Relaxed structures from a DFT study of the gas-phase ligand exchange PtCl2(CO)2 + AlH3 → PtHCl(CO)2 + AlH2Cl

They can include metastable forms and fragments. Learned potentials proposed many of the starting structures.

A free molecule (2 C, 2 Cl, 2 O and 1 Pt atoms, singlet), relaxed in ωB97X-D3(BJ):
7
pbc="F F F"
Pt 0.039 0.175 0.42
C -1.051 -1.243 -0.238
O -1.71 -2.089 -0.593
C 0.914 0.642 -1.209
O 1.45 0.945 -2.155
Cl 1.29 1.85 1.339
Cl -0.931 -0.28 2.436

A free molecule (2 C, 1 Cl, 1 H, 2 O and 1 Pt atoms, singlet), relaxed in ωB97X-D3(BJ):
7
pbc="F F F"
Pt -0.357 0.354 0.076
C -0.005 -1.317 -1.032
O 0.123 -2.233 -1.676
C 1.231 0.477 1.059
O 2.18 0.583 1.674
Cl -2.398 0.481 -0.961
H -0.773 1.655 0.86

The products' complex (1 Al, 2 C, 2 Cl, 3 H, 2 O and 1 Pt atoms, singlet), relaxed in ωB97X-D3(BJ):
11
pbc="F F F"
Pt 0.59 0.377 -0.761
C -0.237 -1.09 -1.634
O -0.693 -1.977 -2.165
C -0.887 1.822 -1.023
O -1.638 2.652 -1.118
Cl 1.813 1.971 0.309
Cl -1.711 0.424 1.741
Al 0.031 -0.811 1.583
H 1.228 -0.529 2.561
H -0.278 -2.243 0.977
H 1.781 -0.596 -0.47
